Relaxed surfaces of MoO3 (P63)

Miller indices refer to the conventional cell with roughly a = 7.5 Å, c = 7.7 Å. A slab's termination, or an adsorbate's site, needn't be the most stable one. Unless it was free, the lattice is the bulk crystal's, which may come from another functional.

A (10-10) slab (12 Mo and 36 O atoms), relaxed in r2SCAN+U with the first 24 atoms held:
48
Lattice="7.3764 0 0 0 7.6229 0 0 0 27.4103" pbc="T T F"
O 3.711 2.085 10.006
O 3.657 5.537 9.999
Mo 1.965 2.11 10.23
O 1.631 3.822 10.334
Mo 5.363 5.922 10.258
O 5.779 3.822 10.391
O 5.286 0.01 10.6
O 2.058 0.01 10.657
Mo 5.702 2.11 10.734
Mo 1.723 5.922 10.762
O 0.031 1.725 10.992
O 7.353 5.896 10.985
O 2.331 2.085 12.317
O 5.056 5.537 12.314
O 5.023 2.085 12.358
O 2.352 5.537 12.368
O 3.721 0.01 13.424
Mo 3.397 2.11 13.718
Mo 3.979 5.922 13.662
O 3.655 3.822 13.955
O 5.024 1.725 15.012
O 2.354 5.896 15.022
O 2.321 1.725 15.066
O 5.046 5.896 15.062
O 6.355 2.008 5.934
O 0.974 5.486 5.944
O 0.061 0.014 7.261
Mo 0.337 5.876 7.448
Mo 7.019 2.051 7.473
O 7.3 3.813 7.684
O 1.395 1.765 8.578
O 5.973 5.864 8.587
O 5.776 1.717 8.686
O 1.603 5.84 8.673
Mo 5.397 1.965 16.68
Mo 1.982 5.835 16.7
O 7.345 1.804 16.808
O 5.546 3.717 16.844
O 0.082 5.607 16.759
O 1.891 3.776 17.001
O 1.875 7.532 17.17
O 5.621 7.588 17.223
Mo 1.724 2.022 17.318
Mo 5.653 5.804 17.31
O 3.788 1.801 17.433
O 3.664 5.597 17.376
O 5.849 5.521 18.941
O 1.565 1.979 18.977

A (10-10) slab (12 Mo and 36 O atoms), relaxed in r2SCAN+U with the first 18 atoms held:
48
Lattice="7.3764 0 0 0 7.6229 0 0 0 27.4103" pbc="T T F"
O 1.565 1.979 5.933
O 5.849 5.521 5.969
O 3.788 1.801 7.477
O 3.664 5.597 7.535
Mo 1.724 2.022 7.593
Mo 5.653 5.804 7.601
O 1.875 7.532 7.741
O 5.621 7.588 7.687
O 1.891 3.776 7.91
O 7.345 1.804 8.103
O 5.546 3.717 8.067
Mo 5.397 1.965 8.231
O 0.082 5.607 8.152
Mo 1.982 5.835 8.211
O 2.321 1.725 9.845
O 5.046 5.896 9.849
O 5.024 1.725 9.899
O 2.354 5.896 9.889
O 3.642 3.821 11.05
Mo 3.321 2.087 11.226
Mo 4.045 5.917 11.269
O 3.721 0.014 11.459
O 2.21 2.036 12.58
O 5.001 2.003 12.587
O 2.354 5.619 12.578
O 5.165 5.612 12.593
O 7.375 1.628 14.09
O 0.007 6.015 14.089
Mo 5.66 2.109 14.218
Mo 1.768 5.962 14.209
O 2.158 0.037 14.375
O 5.877 3.832 14.416
O 5.236 7.607 14.45
O 1.528 3.83 14.503
Mo 1.923 2.147 14.7
Mo 5.372 5.886 14.691
O 3.667 2.236 14.799
O 3.698 5.399 14.803
O 5.642 1.858 16.28
O 1.731 5.758 16.289
O 1.485 1.873 16.409
O 5.88 5.75 16.397
O 7.334 3.832 17.187
O 0.023 0.029 17.301
Mo 7.049 2.063 17.362
Mo 0.31 5.876 17.356
O 6.594 1.955 18.967
O 0.752 5.666 18.956

A (10-10) slab with H added as an adsorbate (1 H, 12 Mo and 36 O atoms, net moment 1 μB), relaxed in r2SCAN+U with the first 18 atoms held:
49
Lattice="7.3764 0 0 0 7.6229 0 0 0 27.4103" pbc="T T F"
O 1.565 1.979 5.933
O 5.849 5.521 5.969
O 3.788 1.801 7.477
O 3.664 5.597 7.535
Mo 1.724 2.022 7.593
Mo 5.653 5.804 7.601
O 1.875 7.532 7.741
O 5.621 7.588 7.687
O 1.891 3.776 7.91
O 7.345 1.804 8.103
O 5.546 3.717 8.067
Mo 5.397 1.965 8.231
O 0.082 5.607 8.152
Mo 1.982 5.835 8.211
O 2.321 1.725 9.845
O 5.046 5.896 9.849
O 5.024 1.725 9.899
O 2.354 5.896 9.889
O 3.657 3.826 10.986
Mo 3.354 2.102 11.202
Mo 4.037 5.915 11.267
O 3.687 0.007 11.464
O 5.014 2.027 12.532
O 2.261 2.089 12.59
O 2.424 5.505 12.628
O 5.162 5.624 12.591
O 0.06 2.122 14.032
O 0.029 5.39 14.076
O 1.648 7.599 14.142
Mo 5.665 2.009 14.178
Mo 1.723 5.86 14.223
O 5.82 0.02 14.313
Mo 2.03 2.035 14.637
O 5.379 3.714 14.618
Mo 5.432 5.851 14.614
O 2.128 3.764 14.727
O 3.709 1.574 14.787
O 3.722 5.89 14.864
O 1.477 1.624 16.332
O 1.562 5.946 16.296
O 5.816 1.706 16.386
O 5.989 5.939 16.496
O 0.1 3.752 16.814
Mo 7.24 2.123 17.298
Mo 0.169 6.073 17.432
O 0.141 0.16 17.942
O 0.242 5.218 18.915
O 6.996 2.538 19.086
H 7.168 3.495 19.274

A (10-10) slab with H added as an adsorbate (1 H, 12 Mo and 36 O atoms, net moment 1 μB), relaxed in r2SCAN+U with the first 18 atoms held:
49
Lattice="7.3764 0 0 0 7.6229 0 0 0 27.4103" pbc="T T F"
O 1.565 1.979 5.933
O 5.849 5.521 5.969
O 3.788 1.801 7.477
O 3.664 5.597 7.535
Mo 1.724 2.022 7.593
Mo 5.653 5.804 7.601
O 1.875 7.532 7.741
O 5.621 7.588 7.687
O 1.891 3.776 7.91
O 7.345 1.804 8.103
O 5.546 3.717 8.067
Mo 5.397 1.965 8.231
O 0.082 5.607 8.152
Mo 1.982 5.835 8.211
O 2.321 1.725 9.845
O 5.046 5.896 9.849
O 5.024 1.725 9.899
O 2.354 5.896 9.889
O 3.658 3.827 10.983
Mo 3.351 2.102 11.204
Mo 4.037 5.912 11.267
O 3.685 0.005 11.467
O 5.013 2.03 12.53
O 2.263 2.095 12.591
O 2.415 5.494 12.625
O 5.16 5.626 12.597
O 0.057 2.096 14.022
O 0.025 5.413 14.073
O 1.676 7.597 14.146
Mo 5.658 2.007 14.176
Mo 1.725 5.857 14.218
O 5.793 0.019 14.324
Mo 2.014 2.033 14.65
O 5.395 3.718 14.618
Mo 5.426 5.846 14.62
O 2.092 3.766 14.735
O 3.703 1.605 14.793
O 3.714 5.875 14.871
O 1.457 1.612 16.329
O 1.553 5.955 16.308
O 5.804 1.718 16.393
O 5.994 5.924 16.495
O 0.121 3.741 16.844
Mo 7.216 2.119 17.324
Mo 0.168 6.077 17.442
O 0.131 0.171 17.956
O 0.248 5.225 18.925
O 6.911 2.545 19.1
H 7.104 3.491 19.302

A (10-10) slab with H added as an adsorbate (1 H, 12 Mo and 36 O atoms, net moment 1 μB), relaxed in r2SCAN+U with the first 18 atoms held:
49
Lattice="7.3764 0 0 0 7.6229 0 0 0 27.4103" pbc="T T F"
O 1.565 1.979 5.933
O 5.849 5.521 5.969
O 3.788 1.801 7.477
O 3.664 5.597 7.535
Mo 1.724 2.022 7.593
Mo 5.653 5.804 7.601
O 1.875 7.532 7.741
O 5.621 7.588 7.687
O 1.891 3.776 7.91
O 7.345 1.804 8.103
O 5.546 3.717 8.067
Mo 5.397 1.965 8.231
O 0.082 5.607 8.152
Mo 1.982 5.835 8.211
O 2.321 1.725 9.845
O 5.046 5.896 9.849
O 5.024 1.725 9.899
O 2.354 5.896 9.889
O 3.677 3.822 11.01
Mo 3.345 2.095 11.209
Mo 4.038 5.912 11.267
O 3.662 0.001 11.451
O 5.025 1.96 12.529
O 2.264 2.085 12.594
O 2.401 5.486 12.618
O 5.156 5.678 12.607
O 0.048 2.077 14.03
O 0.039 5.397 14.136
Mo 5.653 2.021 14.177
Mo 1.75 5.836 14.222
O 1.681 7.582 14.161
O 5.836 7.613 14.412
O 5.387 3.733 14.54
Mo 2.007 1.979 14.683
Mo 5.435 5.854 14.652
O 3.709 1.579 14.79
O 2.059 3.746 14.77
O 3.703 5.828 14.882
H 0.993 3.797 16.229
O 1.444 1.637 16.329
O 5.72 1.868 16.361
O 1.582 5.961 16.35
O 5.933 5.824 16.551
O 0.327 3.793 16.94
Mo 0.155 5.984 17.439
Mo 7.068 1.993 17.453
O 0.018 0.183 17.842
O 6.511 2.51 18.943
O 0.318 5.38 18.998

A (10-10) slab with H added as an adsorbate (1 H, 12 Mo and 36 O atoms, net moment 1 μB), relaxed in r2SCAN+U with the first 18 atoms held:
49
Lattice="7.3764 0 0 0 7.6229 0 0 0 27.4103" pbc="T T F"
O 1.565 1.979 5.933
O 5.849 5.521 5.969
O 3.788 1.801 7.477
O 3.664 5.597 7.535
Mo 1.724 2.022 7.593
Mo 5.653 5.804 7.601
O 1.875 7.532 7.741
O 5.621 7.588 7.687
O 1.891 3.776 7.91
O 7.345 1.804 8.103
O 5.546 3.717 8.067
Mo 5.397 1.965 8.231
O 0.082 5.607 8.152
Mo 1.982 5.835 8.211
O 2.321 1.725 9.845
O 5.046 5.896 9.849
O 5.024 1.725 9.899
O 2.354 5.896 9.889
O 3.665 3.824 10.981
Mo 3.348 2.104 11.199
Mo 4.053 5.914 11.282
O 3.725 0.011 11.49
O 5.031 2.066 12.55
O 2.25 2.099 12.573
O 2.441 5.513 12.619
O 5.195 5.58 12.583
O 1.617 0.017 14.095
O 0.033 2.19 14.054
O 0.029 5.408 14.062
O 5.866 0.002 14.226
Mo 5.643 2.157 14.199
Mo 1.728 5.896 14.211
Mo 2.032 2.033 14.65
O 5.333 3.833 14.597
Mo 5.477 5.973 14.636
O 3.723 1.573 14.748
O 2.148 3.764 14.697
O 3.753 6.036 14.79
O 1.681 5.945 16.207
O 1.484 1.621 16.324
O 5.754 1.695 16.256
O 5.95 5.911 16.387
O 0.102 3.754 16.822
Mo 7.16 2.034 17.295
Mo 0.272 5.633 17.35
O 0.13 0.054 17.895
H 0.014 0.052 18.852
O 6.763 2.266 18.915
O 0.457 5.317 18.988

A (10-10) slab with H added as an adsorbate (1 H, 12 Mo and 36 O atoms, net moment 1 μB), relaxed in r2SCAN+U with the first 18 atoms held:
49
Lattice="7.3764 0 0 0 7.6229 0 0 0 27.4103" pbc="T T F"
O 1.565 1.979 5.933
O 5.849 5.521 5.969
O 3.788 1.801 7.477
O 3.664 5.597 7.535
Mo 1.724 2.022 7.593
Mo 5.653 5.804 7.601
O 1.875 7.532 7.741
O 5.621 7.588 7.687
O 1.891 3.776 7.91
O 7.345 1.804 8.103
O 5.546 3.717 8.067
Mo 5.397 1.965 8.231
O 0.082 5.607 8.152
Mo 1.982 5.835 8.211
O 2.321 1.725 9.845
O 5.046 5.896 9.849
O 5.024 1.725 9.899
O 2.354 5.896 9.889
O 3.641 3.827 10.992
Mo 3.329 2.105 11.22
Mo 4.033 5.913 11.26
O 3.712 0.007 11.48
O 2.212 2.095 12.575
O 4.966 2.063 12.593
O 2.366 5.545 12.572
O 5.146 5.56 12.582
O 1.564 0.017 14.143
O 7.372 2.208 14.051
O 7.365 5.421 14.064
Mo 1.687 5.896 14.165
O 5.811 7.613 14.186
Mo 5.607 2.173 14.251
O 5.29 3.865 14.601
Mo 5.405 5.977 14.616
Mo 1.969 2.067 14.67
O 2.102 3.808 14.684
O 3.65 1.6 14.758
O 3.676 6.055 14.778
O 5.703 1.674 16.196
O 1.619 5.94 16.261
O 1.448 1.671 16.359
O 5.886 5.934 16.362
O 7.322 3.806 16.796
Mo 7.119 1.928 17.342
Mo 0.22 5.524 17.287
O 7.251 7.522 17.887
O 0.592 5.295 18.913
H 7.309 7.506 18.851
O 6.925 2.261 18.975

A (10-10) slab with H added as an adsorbate (1 H, 12 Mo and 36 O atoms, net moment 1 μB), relaxed in r2SCAN+U with the first 10 atoms held:
49
Lattice="7.3764 0 0 0 7.6229 0 0 0 27.4103" pbc="T T F"
O 6.355 2.008 5.933
O 0.974 5.486 5.944
O 0.061 0.014 7.261
Mo 0.337 5.876 7.447
Mo 7.019 2.051 7.472
O 7.3 3.813 7.683
O 1.395 1.765 8.577
O 5.973 5.864 8.587
O 5.776 1.717 8.685
O 1.603 5.84 8.672
O 3.677 2.166 10.088
O 3.706 5.44 10.092
Mo 1.93 2.112 10.237
Mo 5.39 5.892 10.267
O 1.579 3.814 10.394
O 5.841 3.814 10.475
O 2.132 0.017 10.613
O 5.262 7.603 10.577
Mo 5.674 2.09 10.735
Mo 1.763 5.936 10.766
O 0.008 1.654 10.932
O 0.01 5.954 10.947
O 2.232 2.003 12.358
O 4.999 2 12.358
O 2.379 5.588 12.376
O 5.146 5.587 12.369
O 3.753 7.607 13.594
Mo 3.34 2.06 13.712
Mo 4.055 5.862 13.722
O 3.661 3.794 13.865
O 5.151 1.772 15.008
O 2.28 5.813 15.029
O 2.339 1.793 15.11
O 5.049 5.739 15.138
Mo 5.459 1.674 16.692
Mo 1.944 5.885 16.721
O 7.296 2.186 16.935
O 1.625 0.013 17.025
O 0.159 5.407 16.976
O 5.862 7.583 17.014
O 2.171 3.753 17.053
O 5.127 3.714 17.182
H 4.154 3.745 17.276
O 3.802 1.593 17.382
Mo 1.751 2.032 17.354
Mo 5.647 5.668 17.477
O 3.591 5.885 17.486
O 1.66 1.952 19.019
O 5.808 5.71 19.122

A (10-10) slab with H added as an adsorbate (1 H, 12 Mo and 36 O atoms, net moment 1 μB), relaxed in r2SCAN+U with the first 10 atoms held:
49
Lattice="7.3764 0 0 0 7.6229 0 0 0 27.4103" pbc="T T F"
O 6.355 2.008 5.933
O 0.974 5.486 5.944
O 0.061 0.014 7.261
Mo 0.337 5.876 7.447
Mo 7.019 2.051 7.472
O 7.3 3.813 7.683
O 1.395 1.765 8.577
O 5.973 5.864 8.587
O 5.776 1.717 8.685
O 1.603 5.84 8.672
O 3.668 2.163 10.093
O 3.696 5.451 10.078
Mo 1.921 2.112 10.243
Mo 5.379 5.899 10.261
O 1.571 3.814 10.387
O 5.837 3.82 10.455
O 2.121 0.02 10.625
O 5.257 7.609 10.581
Mo 5.668 2.1 10.736
Mo 1.751 5.937 10.754
O 0.005 1.663 10.942
O 0.001 5.957 10.942
O 5.134 5.57 12.346
O 2.243 2.03 12.381
O 4.993 2.036 12.356
O 2.369 5.566 12.361
O 3.733 7.619 13.527
Mo 3.351 2.077 13.743
Mo 4.027 5.882 13.675
O 3.633 3.814 13.912
O 5.176 1.839 14.986
O 2.225 5.818 14.98
O 5.026 5.824 15.091
O 2.388 1.73 15.156
Mo 1.863 5.56 16.64
Mo 5.509 2.078 16.669
O 0.056 5.48 16.747
O 7.344 2.078 16.943
O 2.157 3.821 16.947
O 5.315 3.849 16.901
O 5.83 7.591 17.11
H 0.454 7.566 17.222
Mo 5.46 5.857 17.349
O 1.43 7.525 17.267
Mo 1.899 1.902 17.447
O 3.573 5.996 17.409
O 3.92 1.658 17.454
O 5.787 5.622 18.971
O 1.775 2.067 19.088

A (10-10) slab with H added as an adsorbate (1 H, 12 Mo and 36 O atoms, net moment 1 μB), relaxed in r2SCAN+U with the first 18 atoms held:
49
Lattice="7.3764 0 0 0 7.6229 0 0 0 27.4103" pbc="T T F"
O 1.565 1.979 5.933
O 5.849 5.521 5.969
O 3.788 1.801 7.477
O 3.664 5.597 7.535
Mo 1.724 2.022 7.593
Mo 5.653 5.804 7.601
O 1.875 7.532 7.741
O 5.621 7.588 7.687
O 1.891 3.776 7.91
O 7.345 1.804 8.103
O 5.546 3.717 8.067
Mo 5.397 1.965 8.231
O 0.082 5.607 8.152
Mo 1.982 5.835 8.211
O 2.321 1.725 9.845
O 5.046 5.896 9.849
O 5.024 1.725 9.899
O 2.354 5.896 9.889
O 3.579 3.835 11.084
Mo 3.332 2.084 11.216
Mo 4.044 5.927 11.276
O 3.798 0.036 11.442
O 2.232 1.916 12.569
O 5.02 2.093 12.575
O 5.149 5.573 12.6
O 2.38 5.791 12.638
O 7.342 6.049 14.029
O 7.375 1.651 14.063
Mo 5.67 2.136 14.21
O 1.55 3.839 14.246
Mo 1.711 5.978 14.278
O 5.194 0.013 14.356
O 5.888 3.851 14.513
O 2.078 0.076 14.607
Mo 1.94 2.193 14.635
Mo 5.354 5.929 14.672
O 3.678 2.278 14.792
O 3.698 5.432 14.832
O 1.585 5.523 16.197
O 5.683 1.706 16.252
O 1.47 2.16 16.373
O 5.855 5.901 16.412
H 1.267 0.117 16.488
O 0.47 0.056 17.034
Mo 7.067 1.937 17.352
Mo 0.167 5.659 17.421
O 7.129 3.735 17.454
O 6.653 1.501 18.914
O 0.41 5.829 19.061

A (10-10) slab with H added as an adsorbate (1 H, 12 Mo and 36 O atoms, net moment 1 μB), relaxed in r2SCAN+U with the first 18 atoms held:
49
Lattice="7.3764 0 0 0 7.6229 0 0 0 27.4103" pbc="T T F"
O 1.565 1.979 5.933
O 5.849 5.521 5.969
O 3.788 1.801 7.477
O 3.664 5.597 7.535
Mo 1.724 2.022 7.593
Mo 5.653 5.804 7.601
O 1.875 7.532 7.741
O 5.621 7.588 7.687
O 1.891 3.776 7.91
O 7.345 1.804 8.103
O 5.546 3.717 8.067
Mo 5.397 1.965 8.231
O 0.082 5.607 8.152
Mo 1.982 5.835 8.211
O 2.321 1.725 9.845
O 5.046 5.896 9.849
O 5.024 1.725 9.899
O 2.354 5.896 9.889
O 3.674 3.806 11.084
Mo 3.332 2.067 11.221
Mo 4.038 5.92 11.27
O 3.706 0.018 11.413
O 4.995 1.878 12.609
O 2.226 2.009 12.589
O 2.363 5.653 12.551
O 5.154 5.677 12.613
O 7.366 1.566 14.14
O 7.357 5.956 14.069
Mo 5.658 2.066 14.231
Mo 1.74 5.82 14.201
O 5.852 3.793 14.289
O 1.542 3.832 14.457
O 2.109 7.532 14.533
Mo 1.953 2.058 14.633
O 5.271 7.567 14.646
Mo 5.377 5.828 14.699
O 3.684 2.111 14.841
O 3.704 5.353 14.815
O 5.725 2.104 16.351
O 5.921 5.476 16.384
O 1.684 5.608 16.401
O 1.448 2.053 16.523
O 7.252 7.583 16.884
Mo 7.189 1.804 17.324
Mo 0.256 5.841 17.376
O 7.286 3.87 17.902
H 7.358 3.829 18.862
O 7.034 1.582 18.992
O 0.646 6.092 18.992

A (10-10) slab with H added as an adsorbate (1 H, 12 Mo and 36 O atoms, net moment 1 μB), relaxed in r2SCAN+U with the first 18 atoms held:
49
Lattice="7.3764 0 0 0 7.6229 0 0 0 27.4103" pbc="T T F"
O 1.565 1.979 5.933
O 5.849 5.521 5.969
O 3.788 1.801 7.477
O 3.664 5.597 7.535
Mo 1.724 2.022 7.593
Mo 5.653 5.804 7.601
O 1.875 7.532 7.741
O 5.621 7.588 7.687
O 1.891 3.776 7.91
O 7.345 1.804 8.103
O 5.546 3.717 8.067
Mo 5.397 1.965 8.231
O 0.082 5.607 8.152
Mo 1.982 5.835 8.211
O 2.321 1.725 9.845
O 5.046 5.896 9.849
O 5.024 1.725 9.899
O 2.354 5.896 9.889
O 3.65 3.816 11.099
Mo 3.333 2.073 11.218
Mo 4.046 5.928 11.276
O 3.726 0.025 11.409
O 5.017 1.924 12.586
O 2.229 1.958 12.577
O 2.399 5.695 12.614
O 5.184 5.694 12.6
O 0.017 1.606 14.102
O 0.012 6.048 14.056
Mo 5.689 2.11 14.204
O 1.539 3.811 14.335
O 5.912 3.841 14.285
Mo 1.761 5.978 14.257
O 2.164 0.054 14.495
O 5.273 7.612 14.602
Mo 1.962 2.161 14.656
Mo 5.394 5.867 14.684
O 3.703 2.269 14.793
O 3.728 5.393 14.798
O 1.683 5.558 16.214
O 5.731 2.089 16.305
O 1.516 2.043 16.405
O 5.911 5.533 16.39
O 0.037 7.614 16.823
Mo 7.151 1.708 17.312
Mo 0.249 5.748 17.353
O 0.141 3.708 17.863
H 0.116 3.705 18.827
O 6.798 1.487 18.941
O 0.43 6.055 18.992

A (10-10) slab with H added as an adsorbate (1 H, 12 Mo and 36 O atoms, net moment 1 μB), relaxed in r2SCAN+U with the first 10 atoms held:
49
Lattice="7.3764 0 0 0 7.6229 0 0 0 27.4103" pbc="T T F"
O 6.355 2.008 5.933
O 0.974 5.486 5.944
O 0.061 0.014 7.261
Mo 0.337 5.876 7.447
Mo 7.019 2.051 7.472
O 7.3 3.813 7.683
O 1.395 1.765 8.577
O 5.973 5.864 8.587
O 5.776 1.717 8.685
O 1.603 5.84 8.672
O 3.676 2.169 10.087
O 3.704 5.448 10.091
Mo 1.929 2.119 10.238
Mo 5.389 5.898 10.265
O 1.576 3.821 10.384
O 5.839 3.824 10.471
O 2.129 0.019 10.613
O 5.261 7.607 10.583
Mo 5.669 2.101 10.742
Mo 1.758 5.939 10.756
O 0.005 1.664 10.935
O 0.007 5.96 10.944
O 2.234 2.02 12.347
O 4.997 2.026 12.364
O 2.375 5.581 12.369
O 5.147 5.585 12.373
O 3.729 7.617 13.555
Mo 3.318 2.078 13.726
Mo 4.029 5.879 13.693
O 3.61 3.816 13.893
O 5.078 1.803 15.041
O 2.201 5.849 14.996
O 2.3 1.758 15.093
O 4.992 5.783 15.14
Mo 5.402 1.881 16.727
Mo 1.887 5.677 16.67
O 7.359 2.106 16.854
O 0.027 5.491 16.858
O 2.08 3.83 16.974
O 5.295 3.696 17.087
O 5.781 0.058 17.162
H 0.393 7.589 17.193
O 1.372 7.588 17.228
O 3.662 1.63 17.384
Mo 1.767 2.041 17.403
Mo 5.53 5.7 17.405
O 3.506 5.97 17.418
O 1.571 2.124 19.052
O 5.688 5.621 19.051

A (10-10) slab with H added as an adsorbate (1 H, 12 Mo and 36 O atoms, net moment 1 μB), relaxed in r2SCAN+U with the first 10 atoms held:
49
Lattice="7.3764 0 0 0 7.6229 0 0 0 27.4103" pbc="T T F"
O 6.355 2.008 5.933
O 0.974 5.486 5.944
O 0.061 0.014 7.261
Mo 0.337 5.876 7.447
Mo 7.019 2.051 7.472
O 7.3 3.813 7.683
O 1.395 1.765 8.577
O 5.973 5.864 8.587
O 5.776 1.717 8.685
O 1.603 5.84 8.672
O 3.675 2.169 10.087
O 3.705 5.45 10.091
Mo 1.928 2.118 10.237
Mo 5.389 5.899 10.267
O 1.577 3.82 10.384
O 5.84 3.822 10.467
O 2.129 0.023 10.623
O 5.263 7.609 10.58
Mo 5.672 2.099 10.734
Mo 1.761 5.94 10.764
O 0.007 1.664 10.935
O 0.008 5.958 10.947
O 2.231 2.036 12.358
O 4.996 2.022 12.355
O 2.377 5.58 12.371
O 5.143 5.59 12.37
O 3.735 0 13.553
Mo 3.339 2.081 13.712
Mo 4.045 5.888 13.713
O 3.657 3.81 13.89
O 5.127 1.778 14.993
O 2.265 5.817 15.012
O 2.355 1.772 15.115
O 5.04 5.811 15.136
Mo 5.416 1.931 16.68
Mo 1.923 5.833 16.702
O 7.353 2.083 16.881
O 0.115 5.411 16.925
O 2.121 3.748 17.044
O 5.285 3.693 16.974
H 6.997 0.004 17.124
O 1.578 7.585 17.054
O 6.021 7.609 17.18
Mo 1.789 2.015 17.346
O 3.837 1.513 17.4
Mo 5.587 5.592 17.445
O 3.583 5.879 17.433
O 1.681 1.943 19.009
O 5.722 5.489 19.09

A (10-10) slab with H added as an adsorbate (1 H, 12 Mo and 36 O atoms, net moment 1 μB), relaxed in r2SCAN+U with the first 10 atoms held:
49
Lattice="7.3764 0 0 0 7.6229 0 0 0 27.4103" pbc="T T F"
O 6.355 2.008 5.933
O 0.974 5.486 5.944
O 0.061 0.014 7.261
Mo 0.337 5.876 7.447
Mo 7.019 2.051 7.472
O 7.3 3.813 7.683
O 1.395 1.765 8.577
O 5.973 5.864 8.587
O 5.776 1.717 8.685
O 1.603 5.84 8.672
O 3.671 2.167 10.09
O 3.7 5.449 10.085
Mo 1.924 2.116 10.242
Mo 5.384 5.898 10.263
O 1.573 3.819 10.387
O 5.838 3.823 10.461
O 2.125 0.019 10.619
O 5.259 7.607 10.583
Mo 5.668 2.101 10.739
Mo 1.755 5.939 10.756
O 0.004 1.664 10.94
O 0.005 5.959 10.944
O 2.238 2.025 12.366
O 4.991 2.034 12.357
O 2.374 5.577 12.366
O 5.142 5.576 12.359
O 3.734 7.621 13.538
Mo 3.331 2.078 13.739
Mo 4.03 5.885 13.683
O 3.619 3.815 13.903
O 5.121 1.842 15
O 2.24 5.814 14.992
O 2.343 1.737 15.131
O 5.014 5.813 15.116
Mo 5.428 2.058 16.689
Mo 1.954 5.576 16.67
O 2.093 3.807 16.915
O 5.243 3.838 16.936
O 0.028 5.459 16.891
O 7.27 2.079 16.953
H 0.403 7.556 17.113
O 5.767 7.591 17.106
O 1.376 7.539 17.189
Mo 5.613 5.816 17.342
Mo 1.813 1.909 17.438
O 3.516 6.003 17.414
O 3.832 1.651 17.454
O 5.68 5.647 19.001
O 1.693 2.054 19.081

A (10-10) slab (12 Mo and 36 O atoms), relaxed in r2SCAN+U with the first 10 atoms held:
48
Lattice="7.3764 0 0 0 7.6229 0 0 0 27.4103" pbc="T T F"
O 6.355 2.008 5.933
O 0.974 5.486 5.944
O 0.061 0.014 7.261
Mo 0.337 5.876 7.447
Mo 7.019 2.051 7.472
O 7.3 3.813 7.683
O 1.395 1.765 8.577
O 5.973 5.864 8.587
O 5.776 1.717 8.685
O 1.603 5.84 8.672
O 3.672 2.166 10.092
O 3.7 5.449 10.086
Mo 1.924 2.114 10.24
Mo 5.384 5.899 10.263
O 1.575 3.816 10.391
O 5.836 3.82 10.467
O 2.126 0.021 10.62
O 5.258 7.609 10.578
Mo 5.668 2.098 10.739
Mo 1.757 5.939 10.76
O 0.004 1.662 10.937
O 0.006 5.958 10.943
O 2.232 2.019 12.369
O 4.996 2.022 12.361
O 2.376 5.583 12.37
O 5.143 5.587 12.355
O 3.741 7.621 13.562
Mo 3.337 2.078 13.728
Mo 4.045 5.882 13.695
O 3.645 3.811 13.881
O 5.114 1.796 15.019
O 2.271 5.808 15.017
O 2.357 1.78 15.138
O 5.049 5.782 15.105
Mo 5.461 1.966 16.697
Mo 1.88 5.811 16.692
O 0.086 5.643 16.766
O 0.017 1.751 16.88
O 5.63 3.715 16.933
O 1.881 3.766 17.099
O 1.959 7.517 17.161
O 5.587 7.56 17.2
O 3.835 1.826 17.442
Mo 1.782 1.999 17.394
O 3.669 5.556 17.445
Mo 5.511 5.783 17.4
O 5.878 5.567 19.013
O 1.637 1.918 19.051
